Relaxed structures: Fm-3m NaCl(110) on Fm-3m SrF2(111)

4 cells of NaCl(110) on 6 of SrF2(111), with [1-10] along [10-1]; the film is strained by +4.0% and −4.5% in the plane and −0.6% along its normal. The learned potential PET-MAD placed the film on the substrate, for up to three pairs of terminations. DFT then relaxed up to 6 Å on each side of the interface, with the rest of the substrate held and the rest of the film rigid, and the same atoms of each slab alone.

The interface (40 Cl, 72 F, 40 Na and 36 Sr atoms), relaxed in r2SCAN+rVV10:
188
Lattice="4.0827 0 0 0 21.2145 0 0 0 51.2" pbc="T T F"
F 0.004 0.002 6.546
F 2.046 3.538 6.546
F 0.004 7.074 6.546
F 2.046 10.609 6.546
F 0.004 14.145 6.546
F 2.046 17.681 6.546
Sr 2.043 1.178 7.362
Sr 0.002 4.714 7.362
Sr 2.043 8.249 7.362
Sr 0.002 11.785 7.362
Sr 2.043 15.321 7.362
Sr 0.002 18.857 7.362
F 0.004 2.357 8.2
F 2.045 5.893 8.2
F 0.004 9.428 8.2
F 2.045 12.964 8.2
F 0.004 16.5 8.2
F 2.045 20.036 8.2
F 2.043 1.18 9.838
F 0.001 4.716 9.838
F 2.043 8.252 9.838
F 0.001 11.787 9.838
F 2.043 15.323 9.838
F 0.001 18.859 9.838
Sr 4.081 2.357 10.678
Sr 2.039 5.893 10.678
Sr 4.081 9.429 10.678
Sr 2.039 12.965 10.678
Sr 4.081 16.5 10.678
Sr 2.039 20.036 10.678
F 0 0 11.515
F 2.041 3.536 11.515
F 0 7.071 11.515
F 2.041 10.607 11.515
F 0 14.143 11.515
F 2.041 17.679 11.515
F 0 2.357 13.181
F 2.041 5.893 13.181
F 0 9.429 13.181
F 2.041 12.964 13.181
F 0 16.5 13.181
F 2.041 20.036 13.181
Sr 0 0 14.015
Sr 2.041 3.536 14.015
Sr 0 7.071 14.015
Sr 2.041 10.607 14.015
Sr 0 14.143 14.015
Sr 2.041 17.679 14.015
F 2.041 1.179 14.848
F 0 4.714 14.848
F 2.041 8.25 14.848
F 0 11.786 14.848
F 2.041 15.322 14.848
F 0 18.857 14.848
F 0 0 16.515
F 2.041 3.536 16.515
F 0 7.071 16.515
F 2.041 10.607 16.515
F 0 14.143 16.515
F 2.041 17.679 16.515
Sr 2.041 1.179 17.348
Sr 0 4.714 17.348
Sr 2.041 8.25 17.348
Sr 0 11.786 17.348
Sr 2.041 15.322 17.348
Sr 0 18.857 17.348
F 0 2.357 18.182
F 2.041 5.893 18.182
F 0 9.429 18.182
F 2.041 12.964 18.182
F 0 16.5 18.182
F 2.041 20.036 18.182
F 2.041 1.179 19.849
F 0 4.714 19.849
F 2.041 8.25 19.849
F 0 11.786 19.849
F 2.041 15.322 19.849
F 0 18.857 19.849
Sr 2.051 5.894 20.63
Sr 4.074 16.501 20.63
Sr 0.008 2.336 20.704
Sr 0.003 9.451 20.703
Sr 2.034 12.942 20.704
Sr 2.038 20.058 20.703
F 2.053 3.526 21.495
F 0.02 7.116 21.461
F 4.072 14.133 21.495
F 2.022 17.722 21.462
F 2.047 10.563 21.604
F 4.077 21.171 21.602
F 2.095 5.966 23.04
F 4.032 16.569 23.04
F 0.033 2.247 23.185
F 2.013 12.855 23.186
F 0.012 9.48 23.309
F 2.031 20.086 23.31
Sr 2.108 3.602 23.948
Sr 0.051 7.045 23.879
Sr 4.022 14.21 23.948
Sr 1.992 17.649 23.88
Sr 2.049 10.604 24.193
Sr 4.079 21.212 24.191
F 0.09 4.738 24.425
F 1.957 15.344 24.436
F 2.05 1.388 25.048
F 2.073 8.005 24.956
F 4.081 11.997 25.046
F 4.052 18.608 24.954
Cl 2.594 4.691 26.987
Cl 3.567 15.298 26.984
Na 2.595 7.413 27.093
Cl 2.923 10.036 27.145
Na 3.552 18.025 27.095
Cl 3.263 20.655 27.147
Na 2.759 2.014 27.151
Na 3.389 12.618 27.152
Na 0.69 4.712 28.898
Na 1.417 15.319 28.873
Cl 0.853 2.069 29.041
Cl 0.712 7.366 28.97
Na 0.938 10.024 29.021
Cl 1.227 12.676 29.033
Cl 1.369 17.975 28.961
Na 1.161 20.634 29.02
Na 3.003 2.075 31.004
Cl 2.947 4.724 30.963
Na 2.946 7.366 30.985
Cl 3.044 10.022 31.002
Na 3.162 12.685 31.001
Cl 3.21 15.332 30.965
Na 3.207 17.971 30.99
Cl 3.124 20.627 31.003
Cl 1.04 2.069 32.948
Na 1.04 4.721 32.948
Cl 1.04 7.373 32.948
Na 1.04 10.025 32.948
Cl 1.04 12.677 32.948
Na 1.04 15.328 32.948
Cl 1.04 17.98 32.948
Na 1.04 20.632 32.948
Na 3.082 2.069 34.899
Cl 3.082 4.721 34.899
Na 3.082 7.373 34.899
Cl 3.082 10.025 34.899
Na 3.082 12.677 34.899
Cl 3.082 15.328 34.899
Na 3.082 17.98 34.899
Cl 3.082 20.632 34.899
Cl 1.04 2.069 36.85
Na 1.04 4.721 36.85
Cl 1.04 7.373 36.85
Na 1.04 10.025 36.85
Cl 1.04 12.677 36.85
Na 1.04 15.328 36.85
Cl 1.04 17.98 36.85
Na 1.04 20.632 36.85
Na 3.082 2.069 38.801
Cl 3.082 4.721 38.801
Na 3.082 7.373 38.801
Cl 3.082 10.025 38.801
Na 3.082 12.677 38.801
Cl 3.082 15.328 38.801
Na 3.082 17.98 38.801
Cl 3.082 20.632 38.801
Na 1.038 4.721 40.707
Na 1.038 10.025 40.707
Na 1.038 15.329 40.707
Na 1.038 20.632 40.707
Cl 1.042 2.069 40.766
Cl 1.042 7.373 40.766
Cl 1.042 12.676 40.766
Cl 1.042 17.98 40.766
Cl 3.08 4.721 42.657
Cl 3.08 10.025 42.657
Cl 3.08 15.329 42.657
Cl 3.08 20.632 42.657
Na 3.088 2.069 42.791
Na 3.088 7.373 42.791
Na 3.088 12.677 42.791
Na 3.088 17.98 42.791
Na 1.036 4.722 44.441
Na 1.036 10.026 44.441
Na 1.036 15.329 44.441
Na 1.036 20.633 44.441
Cl 1.046 2.069 44.678
Cl 1.046 7.373 44.678
Cl 1.046 12.677 44.678
Cl 1.046 17.98 44.678

The strained slab of Fm-3m NaCl(110) alone (40 Cl and 40 Na atoms), relaxed in r2SCAN+rVV10:
80
Lattice="4.0827 0 0 0 21.2145 0 0 0 30.72" pbc="T T F"
Cl 3.081 10.029 6.549
Cl 3.086 4.73 6.561
Cl 3.088 15.334 6.553
Cl 3.085 20.64 6.552
Na 3.082 2.078 6.793
Na 3.078 7.386 6.8
Na 3.082 12.684 6.79
Na 3.083 17.989 6.787
Na 1.045 4.729 8.444
Na 1.038 10.034 8.436
Na 1.049 15.335 8.439
Na 1.045 20.64 8.442
Cl 1.042 2.075 8.581
Cl 1.039 7.381 8.584
Cl 1.043 12.682 8.577
Cl 1.043 17.987 8.576
Na 3.082 2.076 10.536
Cl 3.084 4.727 10.479
Na 3.081 7.38 10.539
Cl 3.085 10.031 10.478
Na 3.085 12.682 10.537
Cl 3.085 15.335 10.476
Na 3.082 17.988 10.535
Cl 3.086 20.636 10.478
Cl 1.043 2.076 12.441
Na 1.043 4.728 12.441
Cl 1.043 7.38 12.441
Na 1.043 10.031 12.441
Cl 1.043 12.683 12.441
Na 1.043 15.335 12.441
Cl 1.043 17.987 12.441
Na 1.043 20.639 12.441
Na 3.084 2.076 14.392
Cl 3.084 4.728 14.392
Na 3.084 7.38 14.392
Cl 3.084 10.031 14.392
Na 3.084 12.683 14.392
Cl 3.084 15.335 14.392
Na 3.084 17.987 14.392
Cl 3.084 20.639 14.392
Cl 1.043 2.076 16.343
Na 1.043 4.728 16.343
Cl 1.043 7.38 16.343
Na 1.043 10.031 16.343
Cl 1.043 12.683 16.343
Na 1.043 15.335 16.343
Cl 1.043 17.987 16.343
Na 1.043 20.639 16.343
Na 3.084 2.076 18.294
Cl 3.084 4.728 18.294
Na 3.084 7.38 18.294
Cl 3.084 10.031 18.294
Na 3.084 12.683 18.294
Cl 3.084 15.335 18.294
Na 3.084 17.987 18.294
Cl 3.084 20.639 18.294
Na 1.04 4.728 20.2
Na 1.04 10.032 20.2
Na 1.04 15.335 20.2
Na 1.04 20.639 20.2
Cl 1.045 2.076 20.26
Cl 1.045 7.379 20.26
Cl 1.045 12.683 20.26
Cl 1.045 17.987 20.26
Cl 3.083 4.728 22.151
Cl 3.083 10.032 22.151
Cl 3.083 15.335 22.151
Cl 3.083 20.639 22.151
Na 3.091 2.076 22.285
Na 3.091 7.38 22.285
Na 3.091 12.683 22.285
Na 3.091 17.987 22.285
Na 1.039 4.729 23.934
Na 1.039 10.032 23.934
Na 1.039 15.336 23.934
Na 1.039 20.64 23.934
Cl 1.048 2.076 24.171
Cl 1.048 7.38 24.171
Cl 1.048 12.683 24.171
Cl 1.048 17.987 24.171
